Relaxed structures from a DFT study of an adlayer of atomic Ti on Al-terminated γ-TiAl(110)

They can include metastable forms and reference structures, such as a clean host or a free molecule. Learned potentials proposed many of the starting structures, and made any amorphous part.

A slab (Al48Ti58), relaxed in rev-vdW-DF2 with the first 48 atoms held:
106
Lattice="12.1905 0 0 -4.0635 11.2331 0 0 0 25" pbc="T T F"
Al 0 1.404 6
Al 4.064 1.404 6
Al 8.127 1.404 6
Al 0 4.212 6
Al 4.064 4.212 6
Al 8.127 4.212 6
Al 0 7.021 6
Al 4.064 7.021 6
Al 8.127 7.021 6
Al 0 9.829 6
Al 4.064 9.829 6
Al 8.127 9.829 6
Ti 2.032 0 7.404
Ti 6.095 0 7.404
Ti 10.159 0 7.404
Ti 2.032 2.808 7.404
Ti 6.095 2.808 7.404
Ti 10.159 2.808 7.404
Ti -2.032 5.617 7.404
Ti 2.032 5.617 7.404
Ti 6.095 5.617 7.404
Ti -2.032 8.425 7.404
Ti 2.032 8.425 7.404
Ti 6.095 8.425 7.404
Al 0 1.404 8.808
Al 4.064 1.404 8.808
Al 8.127 1.404 8.808
Al 0 4.212 8.808
Al 4.064 4.212 8.808
Al 8.127 4.212 8.808
Al 0 7.021 8.808
Al 4.064 7.021 8.808
Al 8.127 7.021 8.808
Al 0 9.829 8.808
Al 4.064 9.829 8.808
Al 8.127 9.829 8.808
Ti 2.032 0 10.212
Ti 6.095 0 10.212
Ti 10.159 0 10.212
Ti 2.032 2.808 10.212
Ti 6.095 2.808 10.212
Ti 10.159 2.808 10.212
Ti -2.032 5.617 10.212
Ti 2.032 5.617 10.212
Ti 6.095 5.617 10.212
Ti -2.032 8.425 10.212
Ti 2.032 8.425 10.212
Ti 6.095 8.425 10.212
Al -0.016 1.409 11.605
Al 4.078 1.409 11.605
Al 8.129 1.416 11.649
Al -0.014 4.207 11.605
Al 4.08 4.207 11.605
Al 8.125 4.2 11.649
Al -0.002 7.022 11.601
Al 4.07 7.029 11.604
Al 8.123 7.009 11.622
Al 0.002 9.828 11.601
Al 4.067 9.841 11.622
Al 8.121 9.821 11.604
Ti 2.032 2.808 12.924
Ti 2.036 5.623 12.937
Ti -2.036 11.226 12.937
Ti 6.09 0.01 13.004
Ti 10.17 0.004 13.006
Ti -2.026 5.606 13.003
Ti 6.084 5.612 13.006
Ti -2.04 8.412 12.968
Ti 2.04 8.438 12.968
Ti 6.095 8.425 12.979
Ti 6.11 2.808 13.081
Ti 10.144 2.809 13.081
Al 0.034 1.394 14.397
Al 4.026 1.402 14.397
Al 0.037 4.214 14.397
Al 4.029 4.222 14.397
Al 0.022 7.034 14.408
Al 4.048 7.068 14.424
Al -0.023 9.815 14.408
Al 8.143 9.782 14.424
Al 8.118 6.976 14.478
Al 4.073 9.873 14.478
Al 8.133 1.406 14.584
Al 8.121 4.21 14.584
Ti 2.032 2.808 15.703
Ti 2.039 5.673 15.739
Ti -2.039 11.176 15.739
Ti 5.94 0.031 15.772
Ti -1.876 5.585 15.771
Ti 5.932 5.625 15.77
Ti -2.017 8.346 15.801
Ti 6.096 8.424 15.84
Ti 2.016 8.503 15.802
Ti 6.258 11.224 15.771
Ti 5.832 2.822 15.932
Ti 10.422 2.794 15.932
Ti 0.216 1.381 17.202
Ti 3.844 1.4 17.202
Ti 0.219 4.216 17.202
Ti 3.847 4.234 17.202
Ti 0.044 7.027 17.207
Ti 8.145 6.977 17.216
Ti 4.007 7.132 17.218
Ti 8.184 9.717 17.218
Ti -0.045 9.822 17.207
Ti 4.045 9.868 17.217

A slab (Al48Ti58), relaxed in rev-vdW-DF2 with the first 48 atoms held:
106
Lattice="12.1905 0 0 -4.0635 11.2331 0 0 0 25" pbc="T T F"
Al 0 1.404 6
Al 4.064 1.404 6
Al 8.127 1.404 6
Al 0 4.212 6
Al 4.064 4.212 6
Al 8.127 4.212 6
Al 0 7.021 6
Al 4.064 7.021 6
Al 8.127 7.021 6
Al 0 9.829 6
Al 4.064 9.829 6
Al 8.127 9.829 6
Ti 2.032 0 7.404
Ti 6.095 0 7.404
Ti 10.159 0 7.404
Ti 2.032 2.808 7.404
Ti 6.095 2.808 7.404
Ti 10.159 2.808 7.404
Ti -2.032 5.617 7.404
Ti 2.032 5.617 7.404
Ti 6.095 5.617 7.404
Ti -2.032 8.425 7.404
Ti 2.032 8.425 7.404
Ti 6.095 8.425 7.404
Al 0 1.404 8.808
Al 4.064 1.404 8.808
Al 8.127 1.404 8.808
Al 0 4.212 8.808
Al 4.064 4.212 8.808
Al 8.127 4.212 8.808
Al 0 7.021 8.808
Al 4.064 7.021 8.808
Al 8.127 7.021 8.808
Al 0 9.829 8.808
Al 4.064 9.829 8.808
Al 8.127 9.829 8.808
Ti 2.032 0 10.212
Ti 6.095 0 10.212
Ti 10.159 0 10.212
Ti 2.032 2.808 10.212
Ti 6.095 2.808 10.212
Ti 10.159 2.808 10.212
Ti -2.032 5.617 10.212
Ti 2.032 5.617 10.212
Ti 6.095 5.617 10.212
Ti -2.032 8.425 10.212
Ti 2.032 8.425 10.212
Ti 6.095 8.425 10.212
Al -0.003 1.412 11.605
Al 4.066 1.396 11.605
Al 8.127 1.404 11.633
Al -0.001 4.226 11.621
Al 4.064 4.212 11.599
Al 8.128 4.199 11.621
Al 0 7.021 11.634
Al 4.061 7.029 11.605
Al 8.13 7.013 11.605
Al 0.001 9.816 11.621
Al 4.063 9.842 11.621
Al 8.127 9.829 11.599
Ti 2.03 2.816 12.943
Ti 6.098 5.609 12.943
Ti 6.093 8.433 12.943
Ti -2.03 11.225 12.943
Ti 10.173 0.018 13.007
Ti 6.081 2.79 13.007
Ti 10.176 2.816 13.017
Ti 2.046 5.635 13.007
Ti 10.141 5.608 13.017
Ti -2.046 8.406 13.007
Ti 2.049 8.433 13.017
Ti 2.014 11.225 13.017
Al 0.038 1.432 14.415
Al 4.025 1.376 14.415
Al 4.063 4.213 14.397
Al 4.102 7.048 14.415
Al 8.089 6.993 14.415
Al 8.127 9.829 14.397
Al 8.127 1.404 14.549
Al 8.094 4.155 14.458
Al 0.033 4.27 14.458
Al 0 7.021 14.549
Al -0.033 9.772 14.458
Al 4.097 9.886 14.458
Ti 10.315 0.034 15.788
Ti 2.057 2.849 15.762
Ti 5.939 2.774 15.787
Ti 10.316 2.874 15.819
Ti 6.07 5.576 15.762
Ti 10.002 5.551 15.821
Ti 2.188 5.651 15.788
Ti -2.188 8.391 15.787
Ti 2.189 8.49 15.819
Ti 6.121 8.465 15.762
Ti -2.057 11.193 15.762
Ti 1.875 11.167 15.821
Ti 3.896 1.321 17.225
Ti 0.167 1.487 17.225
Ti 0.097 4.238 17.215
Ti 4.064 4.212 17.199
Ti 8.03 4.188 17.216
Ti 7.96 6.938 17.225
Ti 4.231 7.104 17.225
Ti -0.098 9.804 17.216
Ti 8.127 9.829 17.199
Ti 4.16 9.854 17.216

A slab (Al48Ti58), relaxed in rev-vdW-DF2 with the first 48 atoms held:
106
Lattice="12.1905 0 0 -4.0635 11.2331 0 0 0 25" pbc="T T F"
Al 0 1.404 6
Al 4.064 1.404 6
Al 8.127 1.404 6
Al 0 4.212 6
Al 4.064 4.212 6
Al 8.127 4.212 6
Al 0 7.021 6
Al 4.064 7.021 6
Al 8.127 7.021 6
Al 0 9.829 6
Al 4.064 9.829 6
Al 8.127 9.829 6
Ti 2.032 0 7.404
Ti 6.095 0 7.404
Ti 10.159 0 7.404
Ti 2.032 2.808 7.404
Ti 6.095 2.808 7.404
Ti 10.159 2.808 7.404
Ti -2.032 5.617 7.404
Ti 2.032 5.617 7.404
Ti 6.095 5.617 7.404
Ti -2.032 8.425 7.404
Ti 2.032 8.425 7.404
Ti 6.095 8.425 7.404
Al 0 1.404 8.808
Al 4.064 1.404 8.808
Al 8.127 1.404 8.808
Al 0 4.212 8.808
Al 4.064 4.212 8.808
Al 8.127 4.212 8.808
Al 0 7.021 8.808
Al 4.064 7.021 8.808
Al 8.127 7.021 8.808
Al 0 9.829 8.808
Al 4.064 9.829 8.808
Al 8.127 9.829 8.808
Ti 2.032 0 10.212
Ti 6.095 0 10.212
Ti 10.159 0 10.212
Ti 2.032 2.808 10.212
Ti 6.095 2.808 10.212
Ti 10.159 2.808 10.212
Ti -2.032 5.617 10.212
Ti 2.032 5.617 10.212
Ti 6.095 5.617 10.212
Ti -2.032 8.425 10.212
Ti 2.032 8.425 10.212
Ti 6.095 8.425 10.212
Al -0.008 1.401 11.614
Al 4.069 1.411 11.596
Al 8.129 1.41 11.623
Al -0.009 4.21 11.611
Al 4.071 4.216 11.608
Al 8.129 4.21 11.632
Al -0.008 7.017 11.608
Al 4.073 7.023 11.611
Al 8.125 7.023 11.632
Al -0.005 9.822 11.596
Al 4.071 9.832 11.614
Al 8.125 9.823 11.623
Ti 2.025 2.804 12.941
Ti 2.038 8.429 12.941
Ti 6.082 0.006 12.964
Ti 10.159 0 13.012
Ti 6.101 2.814 13.016
Ti 10.162 2.8 13.029
Ti 2.032 5.617 12.971
Ti 6.109 5.624 12.993
Ti 10.145 5.609 12.993
Ti -2.037 8.419 13.016
Ti 6.092 8.432 13.029
Ti -2.019 11.228 12.964
Al 0.023 1.367 14.43
Al 4.063 1.429 14.382
Al 0.017 4.202 14.431
Al 4.049 4.231 14.419
Al 0.014 7.002 14.42
Al 4.047 7.031 14.431
Al 0 9.804 14.382
Al 4.041 9.866 14.43
Al 8.109 1.42 14.493
Al 8.128 4.211 14.519
Al 8.126 7.022 14.519
Al 8.145 9.812 14.493
Ti 5.964 0.011 15.723
Ti 10.159 0 15.718
Ti 2.042 2.78 15.746
Ti 2.021 8.453 15.746
Ti -1.9 11.222 15.723
Ti 5.962 2.864 15.827
Ti -1.966 5.586 15.85
Ti 2.032 5.617 15.788
Ti 6.03 5.647 15.85
Ti -1.899 8.369 15.827
Ti 10.309 2.777 15.858
Ti 5.946 8.456 15.858
Ti 0.154 1.342 17.19
Ti 3.947 1.414 17.194
Ti 0.107 4.112 17.233
Ti 3.99 4.215 17.215
Ti 0.074 7.018 17.215
Ti 3.956 7.121 17.233
Ti 0.117 9.819 17.194
Ti 3.91 9.891 17.19
Ti 8.104 4.369 17.274
Ti 8.15 6.865 17.274

A slab (Al48Ti58, net moment 1.6 μB), relaxed in rev-vdW-DF2 with the first 48 atoms held:
106
Lattice="12.1905 0 0 -4.0635 11.2331 0 0 0 25" pbc="T T F"
Al 0 1.404 6
Al 4.064 1.404 6
Al 8.127 1.404 6
Al 0 4.212 6
Al 4.064 4.212 6
Al 8.127 4.212 6
Al 0 7.021 6
Al 4.064 7.021 6
Al 8.127 7.021 6
Al 0 9.829 6
Al 4.064 9.829 6
Al 8.127 9.829 6
Ti 2.032 0 7.404
Ti 6.095 0 7.404
Ti 10.159 0 7.404
Ti 2.032 2.808 7.404
Ti 6.095 2.808 7.404
Ti 10.159 2.808 7.404
Ti -2.032 5.617 7.404
Ti 2.032 5.617 7.404
Ti 6.095 5.617 7.404
Ti -2.032 8.425 7.404
Ti 2.032 8.425 7.404
Ti 6.095 8.425 7.404
Al 0 1.404 8.808
Al 4.064 1.404 8.808
Al 8.127 1.404 8.808
Al 0 4.212 8.808
Al 4.064 4.212 8.808
Al 8.127 4.212 8.808
Al 0 7.021 8.808
Al 4.064 7.021 8.808
Al 8.127 7.021 8.808
Al 0 9.829 8.808
Al 4.064 9.829 8.808
Al 8.127 9.829 8.808
Ti 2.032 0 10.212
Ti 6.095 0 10.212
Ti 10.159 0 10.212
Ti 2.032 2.808 10.212
Ti 6.095 2.808 10.212
Ti 10.159 2.808 10.212
Ti -2.032 5.617 10.212
Ti 2.032 5.617 10.212
Ti 6.095 5.617 10.212
Ti -2.032 8.425 10.212
Ti 2.032 8.425 10.212
Ti 6.095 8.425 10.212
Al 0 1.404 11.599
Al 4.065 1.403 11.617
Al 8.125 1.405 11.616
Al 0.002 4.218 11.605
Al 4.063 4.21 11.617
Al 8.125 4.21 11.618
Al 0.003 7.025 11.615
Al 4.064 7.021 11.617
Al 8.124 7.016 11.616
Al 0.002 9.832 11.618
Al 4.064 9.832 11.617
Al 8.125 9.824 11.604
Ti 2.023 0.002 12.977
Ti 6.097 0.004 13.011
Ti 10.167 0.004 12.975
Ti 2.024 2.805 12.976
Ti 6.093 2.805 13.01
Ti 10.167 2.807 12.977
Ti 2.04 5.624 12.985
Ti 6.091 5.606 12.99
Ti 10.153 5.618 12.98
Ti -2.026 8.425 12.98
Ti 2.036 8.437 12.989
Ti 6.087 8.418 12.985
Al 0 1.405 14.386
Al 0.005 4.242 14.407
Al 8.122 9.8 14.407
Al 4.05 1.403 14.468
Al 8.141 1.406 14.467
Al 4.042 4.204 14.454
Al 8.141 4.202 14.455
Al 0.003 7.039 14.459
Al 4.064 7.021 14.474
Al 8.124 7.003 14.46
Al -0.014 9.841 14.456
Al 4.085 9.838 14.453
Ti 6.089 2.86 15.738
Ti 2.039 11.182 15.738
Ti 1.918 2.833 15.758
Ti 10.278 2.832 15.757
Ti -2.013 5.61 15.818
Ti 2.021 5.627 15.823
Ti 6.087 5.579 15.845
Ti -2.05 8.432 15.819
Ti 6.106 8.415 15.823
Ti 2.042 8.463 15.845
Ti -2.151 11.21 15.758
Ti 6.208 11.209 15.757
Ti 0 1.404 17.198
Ti 0.006 4.219 17.203
Ti 4.045 4.225 17.215
Ti 8.138 4.228 17.208
Ti 8.142 6.918 17.245
Ti -0.014 7.124 17.244
Ti -0.008 9.815 17.209
Ti 4.081 9.818 17.215
Ti 8.121 9.823 17.202
Ti 4.061 7.021 17.264

A slab (Al48Ti60), relaxed in rev-vdW-DF2 with the first 48 atoms held:
108
Lattice="12.1905 0 0 -4.0635 11.2331 0 0 0 25" pbc="T T F"
Al 0 1.404 6
Al 4.064 1.404 6
Al 8.127 1.404 6
Al 0 4.212 6
Al 4.064 4.212 6
Al 8.127 4.212 6
Al 0 7.021 6
Al 4.064 7.021 6
Al 8.127 7.021 6
Al 0 9.829 6
Al 4.064 9.829 6
Al 8.127 9.829 6
Ti 2.032 0 7.404
Ti 6.095 0 7.404
Ti 10.159 0 7.404
Ti 2.032 2.808 7.404
Ti 6.095 2.808 7.404
Ti 10.159 2.808 7.404
Ti -2.032 5.617 7.404
Ti 2.032 5.617 7.404
Ti 6.095 5.617 7.404
Ti -2.032 8.425 7.404
Ti 2.032 8.425 7.404
Ti 6.095 8.425 7.404
Al 0 1.404 8.808
Al 4.064 1.404 8.808
Al 8.127 1.404 8.808
Al 0 4.212 8.808
Al 4.064 4.212 8.808
Al 8.127 4.212 8.808
Al 0 7.021 8.808
Al 4.064 7.021 8.808
Al 8.127 7.021 8.808
Al 0 9.829 8.808
Al 4.064 9.829 8.808
Al 8.127 9.829 8.808
Ti 2.032 0 10.212
Ti 6.095 0 10.212
Ti 10.159 0 10.212
Ti 2.032 2.808 10.212
Ti 6.095 2.808 10.212
Ti 10.159 2.808 10.212
Ti -2.032 5.617 10.212
Ti 2.032 5.617 10.212
Ti 6.095 5.617 10.212
Ti -2.032 8.425 10.212
Ti 2.032 8.425 10.212
Ti 6.095 8.425 10.212
Al 0 1.404 11.611
Al 4.063 1.404 11.611
Al 8.127 1.404 11.611
Al 0 4.212 11.611
Al 4.063 4.212 11.611
Al 8.127 4.212 11.611
Al 0 7.021 11.611
Al 4.064 7.021 11.611
Al 8.127 7.02 11.611
Al 0 9.829 11.611
Al 4.064 9.829 11.611
Al 8.127 9.829 11.611
Ti 2.031 -0.001 12.981
Ti 6.095 0 12.982
Ti 10.16 0 12.981
Ti 2.031 2.808 12.981
Ti 6.095 2.808 12.982
Ti 10.16 2.808 12.981
Ti -2.032 5.616 12.981
Ti 2.032 5.616 12.981
Ti 6.096 5.616 12.981
Ti -2.033 8.424 12.981
Ti 2.032 8.424 12.982
Ti 6.096 8.425 12.981
Al 0 1.404 14.455
Al 4.064 1.404 14.455
Al 8.127 1.403 14.455
Al 0 4.213 14.455
Al 4.064 4.212 14.454
Al 8.127 4.212 14.454
Al 0 7.02 14.454
Al 4.063 7.02 14.455
Al 8.127 7.02 14.455
Al 0 9.829 14.454
Al 4.063 9.829 14.455
Al 8.127 9.828 14.455
Ti 2.033 0 15.813
Ti 6.095 -0.001 15.813
Ti 10.158 -0.001 15.813
Ti 2.032 2.808 15.813
Ti 6.096 2.808 15.813
Ti 10.158 2.808 15.813
Ti -2.032 5.616 15.813
Ti 2.033 5.616 15.813
Ti 6.095 5.616 15.813
Ti -2.031 8.424 15.813
Ti 2.031 8.425 15.813
Ti 6.095 8.424 15.813
Ti 0 1.404 17.24
Ti 4.061 1.403 17.24
Ti 8.129 1.404 17.241
Ti 0 4.211 17.24
Ti 4.061 4.211 17.24
Ti 8.129 4.212 17.239
Ti -0.002 7.019 17.24
Ti 4.066 7.021 17.24
Ti 8.127 7.021 17.24
Ti -0.002 9.828 17.24
Ti 4.066 9.829 17.24
Ti 8.128 9.829 17.24

A slab (Al48Ti61), relaxed in rev-vdW-DF2 with the first 48 atoms held:
109
Lattice="12.1905 0 0 -4.0635 11.2331 0 0 0 25" pbc="T T F"
Al 0 1.404 6
Al 4.064 1.404 6
Al 8.127 1.404 6
Al 0 4.212 6
Al 4.064 4.212 6
Al 8.127 4.212 6
Al 0 7.021 6
Al 4.064 7.021 6
Al 8.127 7.021 6
Al 0 9.829 6
Al 4.064 9.829 6
Al 8.127 9.829 6
Ti 2.032 0 7.404
Ti 6.095 0 7.404
Ti 10.159 0 7.404
Ti 2.032 2.808 7.404
Ti 6.095 2.808 7.404
Ti 10.159 2.808 7.404
Ti -2.032 5.617 7.404
Ti 2.032 5.617 7.404
Ti 6.095 5.617 7.404
Ti -2.032 8.425 7.404
Ti 2.032 8.425 7.404
Ti 6.095 8.425 7.404
Al 0 1.404 8.808
Al 4.064 1.404 8.808
Al 8.127 1.404 8.808
Al 0 4.212 8.808
Al 4.064 4.212 8.808
Al 8.127 4.212 8.808
Al 0 7.021 8.808
Al 4.064 7.021 8.808
Al 8.127 7.021 8.808
Al 0 9.829 8.808
Al 4.064 9.829 8.808
Al 8.127 9.829 8.808
Ti 2.032 0 10.212
Ti 6.095 0 10.212
Ti 10.159 0 10.212
Ti 2.032 2.808 10.212
Ti 6.095 2.808 10.212
Ti 10.159 2.808 10.212
Ti -2.032 5.617 10.212
Ti 2.032 5.617 10.212
Ti 6.095 5.617 10.212
Ti -2.032 8.425 10.212
Ti 2.032 8.425 10.212
Ti 6.095 8.425 10.212
Al -0.012 1.404 11.596
Al 4.076 1.403 11.597
Al 8.127 1.404 11.622
Al -0.009 4.215 11.604
Al 4.075 4.218 11.603
Al 8.123 4.196 11.635
Al 0 7.02 11.61
Al 4.072 7.037 11.62
Al 8.119 7.004 11.62
Al 0.009 9.826 11.604
Al 4.068 9.845 11.635
Al 8.115 9.822 11.603
Ti 2.035 2.829 12.918
Ti -2.035 11.211 12.918
Ti 6.108 0.017 13.023
Ti 10.153 0.016 13.021
Ti 6.102 2.79 13.023
Ti 10.146 2.789 13.024
Ti 2.039 5.647 12.962
Ti 6.085 5.608 12.996
Ti 10.159 5.592 12.996
Ti -2.039 8.393 12.962
Ti 2.032 8.448 12.996
Ti 6.106 8.432 12.996
Al 0.091 1.401 14.347
Al 3.972 1.406 14.347
Al 0.05 4.266 14.404
Al 4.023 4.279 14.404
Al 0 7.02 14.449
Al -0.05 9.774 14.404
Al 8.168 9.761 14.404
Al 8.115 4.169 14.491
Al 8.115 6.971 14.469
Al 4.075 7.069 14.469
Al 4.076 9.871 14.491
Al 8.127 1.405 15.185
Ti 2.036 2.868 15.715
Ti -2.036 11.172 15.716
Ti 5.791 0.016 15.804
Ti 5.792 2.811 15.807
Ti 10.464 2.792 15.805
Ti 6.054 5.604 15.845
Ti 10.178 5.556 15.83
Ti 2.044 5.696 15.797
Ti -2.044 8.345 15.798
Ti 6.136 8.436 15.845
Ti 2.013 8.483 15.83
Ti 6.398 11.23 15.806
Ti 0.28 1.398 17.214
Ti 3.784 1.409 17.213
Ti 8.138 3.83 17.214
Ti 0 7.02 17.245
Ti 4.052 10.21 17.214
Ti 0.128 4.22 17.255
Ti 3.953 4.266 17.26
Ti 8.154 6.968 17.253
Ti 4.037 7.071 17.253
Ti -0.126 9.821 17.255
Ti 8.236 9.775 17.26
Ti 6.84 1.411 17.767
Ti 9.414 1.395 17.767

A slab (Al48Ti61, net moment 0.4 μB), relaxed in rev-vdW-DF2 with the first 48 atoms held:
109
Lattice="12.1905 0 0 -4.0635 11.2331 0 0 0 25" pbc="T T F"
Al 0 1.404 6
Al 4.064 1.404 6
Al 8.127 1.404 6
Al 0 4.212 6
Al 4.064 4.212 6
Al 8.127 4.212 6
Al 0 7.021 6
Al 4.064 7.021 6
Al 8.127 7.021 6
Al 0 9.829 6
Al 4.064 9.829 6
Al 8.127 9.829 6
Ti 2.032 0 7.404
Ti 6.095 0 7.404
Ti 10.159 0 7.404
Ti 2.032 2.808 7.404
Ti 6.095 2.808 7.404
Ti 10.159 2.808 7.404
Ti -2.032 5.617 7.404
Ti 2.032 5.617 7.404
Ti 6.095 5.617 7.404
Ti -2.032 8.425 7.404
Ti 2.032 8.425 7.404
Ti 6.095 8.425 7.404
Al 0 1.404 8.808
Al 4.064 1.404 8.808
Al 8.127 1.404 8.808
Al 0 4.212 8.808
Al 4.064 4.212 8.808
Al 8.127 4.212 8.808
Al 0 7.021 8.808
Al 4.064 7.021 8.808
Al 8.127 7.021 8.808
Al 0 9.829 8.808
Al 4.064 9.829 8.808
Al 8.127 9.829 8.808
Ti 2.032 0 10.212
Ti 6.095 0 10.212
Ti 10.159 0 10.212
Ti 2.032 2.808 10.212
Ti 6.095 2.808 10.212
Ti 10.159 2.808 10.212
Ti -2.032 5.617 10.212
Ti 2.032 5.617 10.212
Ti 6.095 5.617 10.212
Ti -2.032 8.425 10.212
Ti 2.032 8.425 10.212
Ti 6.095 8.425 10.212
Al -0.002 1.414 11.595
Al 4.065 1.417 11.586
Al 8.128 1.397 11.633
Al -0.006 4.22 11.619
Al 4.073 4.231 11.617
Al 8.123 4.202 11.628
Al 0.003 7.009 11.617
Al 4.07 7.031 11.633
Al 8.118 7.008 11.618
Al 0 9.814 11.588
Al 4.068 9.832 11.638
Al 8.123 9.822 11.595
Ti 2.035 0.002 12.91
Ti -2.038 8.393 12.944
Ti 10.185 -0.001 12.989
Ti 2.034 2.842 12.951
Ti 6.086 2.806 13.001
Ti 10.158 2.791 13.012
Ti 2.039 5.635 13.009
Ti 6.101 5.623 13.006
Ti 10.143 5.591 13.004
Ti 2.031 8.428 13.015
Ti 6.098 8.439 13.019
Ti 2 11.229 12.959
Al 0.08 1.453 14.393
Al 4.02 1.467 14.36
Al -0.052 9.772 14.36
Al 8.207 9.786 14.38
Al 8.105 1.366 14.518
Al 0.007 4.224 14.484
Al 8.102 4.171 14.497
Al 4.075 4.267 14.458
Al -0.013 6.988 14.453
Al 8.133 6.989 14.477
Al 4.069 7.06 14.512
Al 4.055 9.86 14.559
Ti 2.072 0.009 15.686
Ti 5.828 0.005 15.651
Ti 10.174 2.741 15.794
Ti 5.992 2.788 15.815
Ti 2.084 2.881 15.762
Ti -2.01 8.362 15.756
Ti 1.914 8.455 15.828
Ti 6.163 8.465 15.816
Ti 6.377 11.224 15.799
Ti 10.134 5.546 15.855
Ti 6.112 5.628 15.877
Ti 2.03 5.674 15.859
Ti 7.952 0.074 17.076
Ti 3.974 1.415 17.191
Ti -0.115 9.831 17.189
Ti 0.419 1.389 17.292
Ti -0.067 4.101 17.287
Ti 8.165 4.088 17.277
Ti 4.066 4.287 17.255
Ti -0.076 7.015 17.253
Ti 8.116 7.042 17.298
Ti 4.124 7.119 17.268
Ti 8.511 9.845 17.283
Ti 10.08 1.444 18.049
Ti 5.988 9.824 18.061

A slab (Al48Ti62), relaxed in rev-vdW-DF2 with the first 48 atoms held:
110
Lattice="12.1905 0 0 -4.0635 11.2331 0 0 0 25" pbc="T T F"
Al 0 1.404 6
Al 4.064 1.404 6
Al 8.127 1.404 6
Al 0 4.212 6
Al 4.064 4.212 6
Al 8.127 4.212 6
Al 0 7.021 6
Al 4.064 7.021 6
Al 8.127 7.021 6
Al 0 9.829 6
Al 4.064 9.829 6
Al 8.127 9.829 6
Ti 2.032 0 7.404
Ti 6.095 0 7.404
Ti 10.159 0 7.404
Ti 2.032 2.808 7.404
Ti 6.095 2.808 7.404
Ti 10.159 2.808 7.404
Ti -2.032 5.617 7.404
Ti 2.032 5.617 7.404
Ti 6.095 5.617 7.404
Ti -2.032 8.425 7.404
Ti 2.032 8.425 7.404
Ti 6.095 8.425 7.404
Al 0 1.404 8.808
Al 4.064 1.404 8.808
Al 8.127 1.404 8.808
Al 0 4.212 8.808
Al 4.064 4.212 8.808
Al 8.127 4.212 8.808
Al 0 7.021 8.808
Al 4.064 7.021 8.808
Al 8.127 7.021 8.808
Al 0 9.829 8.808
Al 4.064 9.829 8.808
Al 8.127 9.829 8.808
Ti 2.032 0 10.212
Ti 6.095 0 10.212
Ti 10.159 0 10.212
Ti 2.032 2.808 10.212
Ti 6.095 2.808 10.212
Ti 10.159 2.808 10.212
Ti -2.032 5.617 10.212
Ti 2.032 5.617 10.212
Ti 6.095 5.617 10.212
Ti -2.032 8.425 10.212
Ti 2.032 8.425 10.212
Ti 6.095 8.425 10.212
Al 0 1.404 11.628
Al 4.061 1.428 11.602
Al 8.13 1.38 11.603
Al 0.002 4.191 11.632
Al 4.061 4.234 11.632
Al 8.127 4.212 11.582
Al 0.003 6.997 11.602
Al 4.064 7.021 11.628
Al 8.124 7.044 11.603
Al 0 9.829 11.582
Al 4.066 9.807 11.632
Al 8.124 9.851 11.632
Ti 6.12 2.837 12.926
Ti 10.134 5.588 12.926
Ti -2.007 8.454 12.926
Ti 2.007 11.204 12.926
Ti 2.048 0.056 13.001
Ti 2.023 2.821 13.049
Ti 10.142 2.753 13.001
Ti 2.041 5.604 13.049
Ti 6.112 5.672 13.001
Ti 2.016 8.369 13.001
Ti 6.086 8.437 13.051
Ti 6.105 11.221 13.051
Al 8.127 4.213 14.344
Al 0 9.829 14.343
Al 8.018 1.335 14.364
Al 4.173 1.474 14.363
Al -0.074 4.099 14.44
Al 4.138 4.326 14.44
Al -0.109 6.951 14.362
Al 8.236 7.09 14.364
Al 3.99 9.716 14.441
Al 8.201 9.942 14.441
Al 0.001 1.404 15.174
Al 4.062 7.021 15.174
Ti 6.134 2.889 15.735
Ti 10.12 5.536 15.735
Ti -1.992 8.505 15.735
Ti 1.992 11.153 15.735
Ti 2.355 0.101 15.776
Ti 9.837 2.707 15.777
Ti 6.416 5.718 15.777
Ti 1.708 8.324 15.776
Ti 2.345 2.889 15.859
Ti 1.718 5.537 15.859
Ti 6.408 8.505 15.86
Ti 5.782 11.153 15.86
Ti 7.848 1.342 17.239
Ti 4.343 1.467 17.238
Ti -0.255 3.858 17.23
Ti 4.319 4.567 17.23
Ti -0.279 6.958 17.238
Ti 8.407 7.083 17.239
Ti 3.802 9.471 17.23
Ti 8.388 10.188 17.23
Ti 8.127 4.213 17.279
Ti 0 9.829 17.282
Ti 10.914 1.328 17.748
Ti 5.339 7.098 17.748
Ti 1.286 1.483 17.752
Ti 2.776 6.942 17.753
